Relaxed structures from a DFT study of these cases:
- interstitial H in Rh (Fm-3m)
- a neutral Rh vacancy in Rh (Fm-3m)
- H trapped at a vacancy in Rh (Fm-3m)
- H migration by the interstitial mechanism in Rh (Fm-3m)

They can include metastable forms, forms that only their symmetry keeps from distorting, and reference structures, such as a clean host or a free molecule. Many lattices were held, and may come from another functional. Learned potentials proposed many of the starting structures, and made any amorphous part.

A supercell (1 H and 108 Rh atoms), relaxed in r2SCAN:
109
Lattice="0 -11.4166 0 -11.4166 0 0 0 0 -11.4166" pbc="T T T"
H -9.511 -9.514 -9.517
Rh -7.571 -9.514 -9.514
Rh -3.805 -9.514 -9.513
Rh -0.04 -9.514 -9.513
Rh -9.514 -7.573 -9.514
Rh -5.706 -7.608 -9.514
Rh -1.906 -7.608 -9.513
Rh -7.607 -5.706 -9.514
Rh -3.805 -5.709 -9.514
Rh -0.004 -5.706 -9.514
Rh -9.513 -3.806 -9.513
Rh -5.708 -3.806 -9.514
Rh -1.903 -3.806 -9.514
Rh -7.607 -1.907 -9.513
Rh -3.805 -1.904 -9.513
Rh -0.004 -1.906 -9.514
Rh -9.513 -0.04 -9.513
Rh -5.705 -0.005 -9.514
Rh -1.905 -0.004 -9.514
Rh -9.514 -9.515 -7.572
Rh -5.705 -9.515 -7.607
Rh -1.906 -9.515 -7.607
Rh -7.603 -7.604 -7.603
Rh -3.805 -7.611 -7.61
Rh -0.009 -7.602 -7.602
Rh -9.514 -5.706 -7.607
Rh -5.706 -5.707 -7.61
Rh -1.904 -5.707 -7.61
Rh -7.61 -3.806 -7.61
Rh -3.805 -3.806 -7.611
Rh -0.001 -3.807 -7.61
Rh -9.514 -1.907 -7.607
Rh -5.706 -1.905 -7.61
Rh -1.905 -1.906 -7.611
Rh -7.602 -0.009 -7.602
Rh -3.806 -0.002 -7.61
Rh -0.009 -0.01 -7.602
Rh -7.607 -9.514 -5.705
Rh -3.805 -9.514 -5.708
Rh -0.004 -9.515 -5.705
Rh -9.513 -7.608 -5.705
Rh -5.706 -7.611 -5.706
Rh -1.904 -7.611 -5.706
Rh -7.61 -5.707 -5.706
Rh -3.805 -5.708 -5.707
Rh 0 -5.707 -5.706
Rh -9.514 -3.806 -5.708
Rh -5.707 -3.806 -5.708
Rh -1.903 -3.806 -5.707
Rh -7.61 -1.905 -5.706
Rh -3.805 -1.903 -5.707
Rh -0.001 -1.905 -5.706
Rh -9.514 -0.005 -5.705
Rh -5.706 -0.001 -5.706
Rh -1.905 -0.002 -5.706
Rh -9.513 -9.514 -3.805
Rh -5.708 -9.514 -3.805
Rh -1.903 -9.514 -3.805
Rh -7.61 -7.611 -3.805
Rh -3.805 -7.612 -3.805
Rh -0.001 -7.611 -3.806
Rh -9.514 -5.708 -3.806
Rh -5.708 -5.708 -3.805
Rh -1.902 -5.708 -3.806
Rh -7.611 -3.806 -3.805
Rh -3.805 -3.806 -3.805
Rh 0.001 -3.806 -3.805
Rh -9.513 -1.904 -3.805
Rh -5.708 -1.903 -3.805
Rh -1.904 -1.905 -3.805
Rh -7.61 -0.002 -3.806
Rh -3.805 0 -3.805
Rh -0.001 -0.002 -3.805
Rh -7.607 -9.515 -1.906
Rh -3.805 -9.514 -1.903
Rh -0.004 -9.515 -1.905
Rh -9.514 -7.608 -1.906
Rh -5.706 -7.611 -1.904
Rh -1.905 -7.611 -1.905
Rh -7.61 -5.707 -1.904
Rh -3.806 -5.708 -1.903
Rh -0.001 -5.707 -1.905
Rh -9.514 -3.806 -1.903
Rh -5.708 -3.806 -1.903
Rh -1.903 -3.806 -1.904
Rh -7.61 -1.906 -1.905
Rh -3.805 -1.905 -1.904
Rh 0 -1.905 -1.904
Rh -9.514 -0.005 -1.905
Rh -5.706 -0.001 -1.905
Rh -1.904 -0.001 -1.904
Rh -9.514 -9.514 -0.041
Rh -5.705 -9.515 -0.004
Rh -1.905 -9.515 -0.004
Rh -7.602 -7.603 -0.009
Rh -3.806 -7.611 -0.001
Rh -0.009 -7.603 -0.009
Rh -9.514 -5.706 -0.004
Rh -5.706 -5.707 0
Rh -1.905 -5.707 -0.001
Rh -7.61 -3.806 -0.001
Rh -3.805 -3.806 0.001
Rh -0.001 -3.806 -0.001
Rh -9.514 -1.906 -0.004
Rh -5.706 -1.906 -0.001
Rh -1.904 -1.905 -0.001
Rh -7.602 -0.01 -0.009
Rh -3.805 -0.002 -0.001
Rh -0.008 -0.009 -0.008

A supercell (1 H and 108 Rh atoms), relaxed in r2SCAN:
109
Lattice="0 -11.4166 0 -11.4166 0 0 0 0 -11.4166" pbc="T T T"
Rh -7.554 -9.572 -9.57
Rh -9.571 -7.555 -9.571
Rh -3.803 -9.515 -9.514
Rh -0.008 -9.519 -9.518
Rh -5.703 -7.608 -9.517
Rh -1.904 -7.612 -9.514
Rh -7.607 -5.7 -9.519
Rh -3.804 -5.706 -9.515
Rh -0.013 -5.696 -9.515
Rh -9.514 -3.804 -9.514
Rh -5.707 -3.804 -9.514
Rh -1.905 -3.804 -9.514
Rh -7.612 -1.904 -9.514
Rh -3.803 -1.906 -9.514
Rh -0.002 -1.904 -9.515
Rh -9.52 -0.007 -9.519
Rh -5.695 -0.014 -9.515
Rh -1.904 -0.002 -9.515
H -8.563 -8.564 -8.562
Rh -9.572 -9.572 -7.555
Rh -5.702 -9.519 -7.606
Rh -1.904 -9.514 -7.611
Rh -7.556 -7.552 -7.554
Rh -3.803 -7.612 -7.611
Rh -0.008 -7.606 -7.606
Rh -9.519 -5.701 -7.606
Rh -5.694 -5.696 -7.61
Rh -1.905 -5.707 -7.61
Rh -7.612 -3.805 -7.611
Rh -3.804 -3.803 -7.611
Rh -0.002 -3.805 -7.611
Rh -9.514 -1.904 -7.612
Rh -5.707 -1.904 -7.61
Rh -1.905 -1.906 -7.611
Rh -7.607 -0.007 -7.606
Rh -3.804 -0.003 -7.61
Rh -0.013 -0.014 -7.61
Rh -7.607 -9.52 -5.7
Rh -3.804 -9.515 -5.706
Rh -0.013 -9.515 -5.695
Rh -9.518 -7.607 -5.699
Rh -5.696 -7.611 -5.696
Rh -1.905 -7.611 -5.707
Rh -7.611 -5.695 -5.694
Rh -3.803 -5.706 -5.706
Rh -0.002 -5.707 -5.707
Rh -9.514 -3.804 -5.707
Rh -5.706 -3.803 -5.706
Rh -1.902 -3.806 -5.708
Rh -7.611 -1.904 -5.707
Rh -3.805 -1.903 -5.707
Rh -0.002 -1.907 -5.706
Rh -9.515 -0.014 -5.695
Rh -5.707 -0.002 -5.707
Rh -1.906 -0.003 -5.706
Rh -9.514 -9.514 -3.804
Rh -5.707 -9.515 -3.804
Rh -1.905 -9.514 -3.804
Rh -7.612 -7.611 -3.804
Rh -3.804 -7.611 -3.803
Rh -0.002 -7.611 -3.804
Rh -9.515 -5.706 -3.804
Rh -5.706 -5.706 -3.803
Rh -1.902 -5.708 -3.806
Rh -7.611 -3.804 -3.803
Rh -3.804 -3.805 -3.804
Rh -0.001 -3.806 -3.805
Rh -9.514 -1.905 -3.803
Rh -5.707 -1.903 -3.805
Rh -1.905 -1.905 -3.804
Rh -7.61 -0.002 -3.804
Rh -3.806 -0.001 -3.806
Rh -0.002 -0.003 -3.803
Rh -7.611 -9.514 -1.904
Rh -3.804 -9.514 -1.905
Rh -0.002 -9.515 -1.904
Rh -9.514 -7.612 -1.905
Rh -5.707 -7.611 -1.904
Rh -1.905 -7.612 -1.905
Rh -7.611 -5.707 -1.904
Rh -3.806 -5.708 -1.903
Rh -0.002 -5.707 -1.906
Rh -9.514 -3.803 -1.905
Rh -5.707 -3.806 -1.903
Rh -1.904 -3.805 -1.904
Rh -7.611 -1.905 -1.905
Rh -3.804 -1.905 -1.905
Rh -0.001 -1.903 -1.903
Rh -9.514 -0.003 -1.905
Rh -5.705 -0.003 -1.906
Rh -1.903 0 -1.903
Rh -9.52 -9.519 -0.008
Rh -5.696 -9.514 -0.013
Rh -1.904 -9.515 -0.002
Rh -7.607 -7.606 -0.009
Rh -3.804 -7.611 -0.002
Rh -0.013 -7.611 -0.013
Rh -9.515 -5.695 -0.013
Rh -5.707 -5.708 0
Rh -1.906 -5.706 -0.002
Rh -7.611 -3.804 -0.002
Rh -3.806 -3.806 -0.001
Rh -0.003 -3.802 -0.003
Rh -9.514 -1.905 -0.002
Rh -5.705 -1.906 -0.003
Rh -1.903 -1.903 -0.001
Rh -7.611 -0.014 -0.013
Rh -3.803 -0.003 -0.002
Rh -0.001 -0.003 -0.002

A supercell (1 H and 107 Rh atoms), relaxed in r2SCAN:
108
Lattice="0 -11.4166 0 -11.4166 0 0 0 0 -11.4166" pbc="T T T"
H -0.002 -9.972 -11.415
Rh -7.616 -9.515 -9.516
Rh -3.801 -9.515 -9.517
Rh 0 -9.549 -9.531
Rh -9.511 -7.612 -9.511
Rh -5.708 -7.611 -9.514
Rh -1.906 -7.612 -9.511
Rh -7.611 -5.709 -9.513
Rh -3.806 -5.709 -9.513
Rh 0 -5.709 -9.514
Rh -9.516 -3.8 -9.515
Rh -5.709 -3.808 -9.513
Rh -1.901 -3.8 -9.515
Rh -7.614 -1.905 -9.515
Rh -3.803 -1.905 -9.515
Rh 0 -1.873 -9.544
Rh -9.529 -0.014 -9.529
Rh -5.708 -0.001 -9.515
Rh -1.887 -0.014 -9.529
Rh -9.517 -9.515 -7.616
Rh -5.708 -9.515 -7.609
Rh -1.9 -9.515 -7.616
Rh -7.613 -7.616 -7.613
Rh -3.804 -7.616 -7.613
Rh 0 -7.613 -7.612
Rh -9.513 -5.709 -7.611
Rh -5.709 -5.71 -7.611
Rh -1.904 -5.709 -7.61
Rh -7.614 -3.804 -7.613
Rh -3.804 -3.804 -7.613
Rh 0 -3.802 -7.616
Rh -9.515 -1.905 -7.614
Rh -5.709 -1.904 -7.609
Rh -1.902 -1.905 -7.614
Rh -7.615 -0.001 -7.614
Rh -3.802 -0.001 -7.615
Rh 0 -0.005 -7.625
Rh -7.609 -9.515 -5.709
Rh -3.807 -9.515 -5.708
Rh 0 -9.516 -5.708
Rh -9.514 -7.611 -5.708
Rh -5.708 -7.611 -5.708
Rh -1.903 -7.611 -5.708
Rh -7.611 -5.71 -5.708
Rh -3.806 -5.71 -5.709
Rh 0 -5.704 -5.708
Rh -9.513 -3.809 -5.708
Rh -5.709 -3.808 -5.708
Rh -1.904 -3.808 -5.709
Rh -7.609 -1.905 -5.708
Rh -3.808 -1.904 -5.709
Rh 0 -1.903 -5.708
Rh -9.515 -0.001 -5.708
Rh -5.708 0 -5.708
Rh -1.902 -0.001 -5.708
Rh -9.516 -9.515 -3.801
Rh -5.708 -9.515 -3.807
Rh -1.9 -9.515 -3.8
Rh -7.613 -7.616 -3.803
Rh -3.804 -7.616 -3.804
Rh 0 -7.612 -3.804
Rh -9.513 -5.709 -3.806
Rh -5.709 -5.71 -3.806
Rh -1.904 -5.709 -3.806
Rh -7.614 -3.804 -3.803
Rh -3.804 -3.804 -3.804
Rh 0 -3.802 -3.801
Rh -9.515 -1.905 -3.803
Rh -5.708 -1.904 -3.807
Rh -1.902 -1.905 -3.803
Rh -7.615 -0.001 -3.802
Rh -3.802 -0.001 -3.802
Rh 0 -0.005 -3.792
Rh -7.616 -9.515 -1.9
Rh -3.801 -9.515 -1.9
Rh 0 -9.549 -1.886
Rh -9.511 -7.612 -1.906
Rh -5.708 -7.611 -1.903
Rh -1.906 -7.611 -1.906
Rh -7.611 -5.709 -1.904
Rh -3.806 -5.709 -1.904
Rh 0 -5.709 -1.903
Rh -9.516 -3.8 -1.901
Rh -5.709 -3.808 -1.904
Rh -1.901 -3.8 -1.901
Rh -7.614 -1.905 -1.902
Rh -3.803 -1.905 -1.902
Rh 0 -1.874 -1.873
Rh -9.529 -0.014 -1.887
Rh -5.708 -0.001 -1.902
Rh -1.887 -0.014 -1.887
Rh -9.53 -9.548 0
Rh -5.708 -9.516 0
Rh -1.887 -9.548 0
Rh -7.612 -7.612 0
Rh -3.804 -7.612 0
Rh 0 -7.6 0
Rh -9.514 -5.709 0
Rh -5.709 -5.703 0
Rh -1.903 -5.709 0
Rh -7.616 -3.802 0
Rh -3.801 -3.802 0
Rh 0 -3.788 0
Rh -9.544 -1.873 0
Rh -5.708 -1.903 0
Rh -1.873 -1.874 0
Rh -7.625 -0.005 0
Rh -3.792 -0.006 0

A supercell (1 H and 107 Rh atoms), relaxed in r2SCAN:
108
Lattice="0 -11.4166 0 -11.4166 0 0 0 0 -11.4166" pbc="T T T"
Rh -9.534 -9.542 -11.406
Rh -5.711 -9.519 -11.414
Rh -1.893 -9.531 -11.383
Rh -11.414 -7.625 -11.407
Rh -7.617 -7.619 -11.413
Rh -3.813 -7.611 -11.414
Rh -9.518 -5.712 -11.414
Rh -1.905 -5.713 -11.414
Rh -7.62 -3.804 -11.414
Rh -3.806 -3.807 -11.414
Rh -0.003 -3.794 -11.413
Rh -9.547 -1.877 -11.414
Rh -5.713 -1.907 -11.414
Rh -1.883 -1.891 -11.406
Rh -7.63 -0.005 -11.413
Rh -3.8 -0.011 -11.407
Rh -11.412 -9.542 -9.527
Rh -7.619 -9.519 -9.512
Rh -3.808 -9.518 -9.511
Rh -9.516 -7.617 -9.51
Rh -5.712 -7.613 -9.511
Rh -1.906 -7.616 -9.511
Rh -7.614 -5.712 -9.51
Rh -3.811 -5.713 -9.51
Rh -0.004 -5.712 -9.511
Rh -9.519 -3.804 -9.512
Rh -5.713 -3.811 -9.509
Rh -1.906 -3.806 -9.512
Rh -7.62 -1.905 -9.512
Rh -3.808 -1.909 -9.509
Rh -0.003 -1.877 -9.541
Rh -9.547 -0.004 -9.541
Rh -5.713 -0.004 -9.511
Rh -1.883 -0.012 -9.526
Rh -9.518 -9.519 -7.612
Rh -5.712 -9.516 -7.607
Rh -1.906 -9.518 -7.612
Rh -7.616 -7.617 -7.61
Rh -3.807 -7.617 -7.61
Rh -0.004 -7.619 -7.611
Rh -9.516 -5.712 -7.607
Rh -5.712 -5.712 -7.607
Rh -1.908 -5.713 -7.606
Rh -7.617 -3.807 -7.611
Rh -3.807 -3.808 -7.609
Rh -0.004 -3.804 -7.613
Rh -9.519 -1.905 -7.614
Rh -5.713 -1.909 -7.607
Rh -1.906 -1.906 -7.612
Rh -7.62 -0.004 -7.614
Rh -3.806 -0.004 -7.611
Rh -0.003 -0.005 -7.624
Rh -7.613 -9.516 -5.705
Rh -3.809 -9.518 -5.704
Rh -0.004 -9.519 -5.704
Rh -9.517 -7.613 -5.705
Rh -5.712 -7.615 -5.705
Rh -1.906 -7.615 -5.703
Rh -7.614 -5.712 -5.705
Rh -3.81 -5.713 -5.705
Rh -0.005 -5.706 -5.711
Rh -9.516 -3.81 -5.706
Rh -5.712 -3.811 -5.705
Rh -1.908 -3.811 -5.705
Rh -7.614 -1.908 -5.706
Rh -3.812 -1.908 -5.705
Rh -0.004 -1.907 -5.706
Rh -9.518 -0.004 -5.706
Rh -5.718 -0.002 -5.712
Rh -1.905 -0.004 -5.705
Rh -9.517 -9.519 -3.801
Rh -5.71 -9.518 -3.803
Rh -1.904 -9.52 -3.799
Rh -7.617 -7.618 -3.8
Rh -3.806 -7.618 -3.8
Rh -0.004 -7.612 -3.806
Rh -9.517 -5.713 -3.804
Rh -5.712 -5.713 -3.803
Rh -1.906 -5.715 -3.803
Rh -7.616 -3.808 -3.801
Rh -3.807 -3.808 -3.8
Rh -0.004 -3.807 -3.799
Rh -9.516 -1.908 -3.801
Rh -5.712 -1.907 -3.805
Rh -1.906 -1.907 -3.801
Rh -11.414 -0.011 -3.793
Rh -7.617 -0.004 -3.8
Rh -3.813 -0.004 -3.807
Rh -11.391 -9.531 -1.887
Rh -7.619 -9.518 -1.9
Rh -3.805 -9.52 -1.898
Rh -9.517 -7.617 -1.899
Rh -5.71 -7.615 -1.9
Rh -1.904 -7.619 -1.898
Rh -7.613 -5.713 -1.901
Rh -3.809 -5.714 -1.9
Rh -0.004 -5.714 -1.898
Rh -9.518 -3.806 -1.899
Rh -5.712 -3.811 -1.902
Rh -1.906 -3.805 -1.9
Rh -11.412 -1.891 -1.876
Rh -7.619 -1.905 -1.899
Rh -3.808 -1.907 -1.9
Rh -9.534 -0.012 -1.876
Rh -5.711 -0.004 -1.899
Rh -1.893 -0.034 -1.886
H -0.727 -10.708 -0.708
Rh -5.718 -5.706 0
